Relaxed structures from a DFT study of interstitial O in amorphous In-Ga-Zn oxide (In:Ga:Zn = 2:3:1)

They can include metastable forms and reference structures, such as a clean host or a free molecule. Learned potentials proposed many of the starting structures, and made any amorphous part.

A periodic cell (Ga36In24O103Zn12, charge -2), relaxed in HSE06:
175
Lattice="13.0269 0 0 0 13.0269 0 0 0 13.0269" pbc="T T T"
O 0.758 0.518 0.073
O 9.517 1.704 0.057
O 6.53 6.265 0.159
Ga 9.541 8.781 0.173
Ga 3.915 9.679 0.259
O 11.257 9.559 0.389
Ga 9.943 0.027 0.596
O 3.278 7.93 0.6
O 5.556 10.654 0.634
O 3.224 0.089 0.775
Ga 1.904 11.793 0.936
O 8.437 12.084 0.959
In 4.377 3.948 1.1
Ga 4.846 12.34 1.119
O 6.036 2.597 1.217
In 10.011 3.351 1.335
O 0.647 6.222 1.295
Zn 6.873 9.218 1.301
O 12.043 2.793 1.404
O 2.535 3.047 1.398
Ga 12.625 4.658 1.399
In 12.721 0.785 1.892
O 9.158 8.222 1.877
O 3.36 10.841 1.865
O 0.337 11.628 1.899
Ga 6.662 6.253 2.003
O 10.748 0.316 2.252
O 10.926 5.101 2.311
In 12.292 9.712 2.3
O 6.043 0.007 2.425
Zn 3.838 7.407 2.37
O 5.913 7.913 2.416
O 5.237 5.127 2.627
O 8.272 5.6 2.553
Ga 7.553 11.909 2.585
Ga 6.718 1.782 2.719
O 8.587 2.486 2.714
Ga 9.946 6.732 2.743
O 1.115 8.974 2.886
Ga 1.762 2.971 3.035
O 11.738 7.668 3.014
O 0.467 4.251 3.123
O 7.45 10.121 3.056
O 2.737 6.024 3.167
In 0.838 6.938 3.278
O 1.091 1.266 3.352
O 10.667 10.39 3.465
Ga 9.112 9.374 3.725
In 2.731 10.156 3.685
Ga 3.991 5.065 4.049
O 3.768 8.409 4.049
O 8.164 12.87 3.972
In 9.799 1.1 4.052
In 8.059 4.11 4.095
Zn 5.649 9.191 4.114
O 6.253 2.788 4.181
O 3.204 3.361 4.209
In 11.847 4.377 4.374
O 9.452 7.641 4.358
O 4.75 10.882 4.597
O 11.28 2.364 4.716
O 9.891 4.797 4.971
O 12.845 6.145 5.021
Zn 11.502 7.79 5.008
O 1.538 11.127 4.982
In 1.189 0.134 5.139
Zn 11.245 11.154 5.146
O 3.35 0.463 5.228
O 7.233 5.484 5.361
O 8.567 2.334 5.536
O 8.707 10.099 5.512
O 4.35 5.881 5.644
Ga 3.21 2.233 5.666
O 1.593 7.771 5.717
Ga 4.691 12.325 5.654
O 9.99 12.67 5.83
Zn 9.047 6.368 5.931
Ga 3.486 7.764 5.878
O 12.464 12.551 5.939
O 5.447 8.277 6.017
O 12.025 9.515 6.01
In 8.004 12.078 6.015
O 6.241 0.196 6.052
O 1.445 2.025 6.188
In 6.612 2.238 6.196
Ga 6.275 6.615 6.38
In 10.211 3.148 6.47
Ga 0.944 6.283 6.572
In 1.084 9.821 6.574
O 10.746 7.129 6.747
O 12.117 4.2 6.764
O 1.895 4.685 6.819
O 3.171 9.425 6.779
O 4.541 2.705 6.852
Ga 8.027 9.236 7.011
O 7.818 7.469 7.088
Ga 11.215 0.075 7.154
Ga 0.653 3.345 7.192
Ga 4.911 9.768 7.22
O 6.657 10.477 7.21
O 4.406 11.709 7.474
In 3.896 4.946 7.59
O 10.941 1.719 7.828
O 9.443 4.638 7.79
O 3.179 6.892 7.802
In 11.114 8.84 7.855
O 1.276 11.569 7.893
O 5.859 5.719 7.953
O 7.125 2.766 8.179
In 11.255 5.7 8.195
O 0.202 6.634 8.243
O 8.148 12.612 8.171
O 9.256 9.626 8.365
Ga 2.935 12.062 8.531
Ga 4.489 1.944 8.649
O 12.996 9.376 8.603
Zn 6.184 11.925 8.622
O 11.257 11.853 8.578
O 2.896 0.921 8.683
O 0.506 2.859 8.936
O 4.942 8.968 8.93
Ga 8.215 4.031 8.974
O 3.989 3.612 9.226
Ga 12.967 11.42 9.178
O 5.619 0.695 9.264
Ga 3.658 7.715 9.345
Zn 11.155 2.579 9.527
O 10.803 7.395 9.538
In 9.308 11.443 9.521
In 7.643 1.164 9.589
Ga 6.383 6.389 9.577
Ga 0.465 7.842 9.636
Ga 1.476 1.507 9.686
O 9.21 2.706 9.959
O 11.52 4.657 9.978
O 0.391 0.071 10.103
O 3.105 11.307 10.126
O 7.609 5.2 10.248
O 7.244 7.927 10.159
Zn 9.182 8.315 10.226
O 2.18 8.46 10.191
O 6.754 10.897 10.259
O 4.651 6.44 10.35
Ga 5.999 9.273 10.45
O 10.12 10.051 10.892
Ga 1.965 10.207 10.923
O 0.091 10.626 10.912
O 8.582 12.799 10.941
O 1.671 5.328 10.976
In 0.166 3.845 11.055
In 3.413 4.224 11.084
O 11.918 2.14 11.23
O 1.868 2.478 11.221
O 7.094 2.342 11.35
In 11.314 6.299 11.408
O 0.021 7.497 11.393
Ga 12.573 0.537 11.718
Ga 8.828 2.763 11.775
O 4.835 8.871 11.791
Ga 11.545 10.564 11.915
O 9.579 7.253 12.087
Zn 8.099 5.83 12.167
In 7.299 11.599 12.198
O 4.299 2.729 12.284
Zn 4.87 6.962 12.379
O 11.265 12.378 12.409
Ga 5.863 1.809 12.544
O 5.819 0.012 12.65
O 12.22 4.858 12.609
In 1.697 6.639 12.64
O 9.164 4.304 12.684
O 2.294 10.439 12.677
O 3.667 5.415 12.816
O 7.951 9.601 12.77
Zn 2.494 1.685 12.959
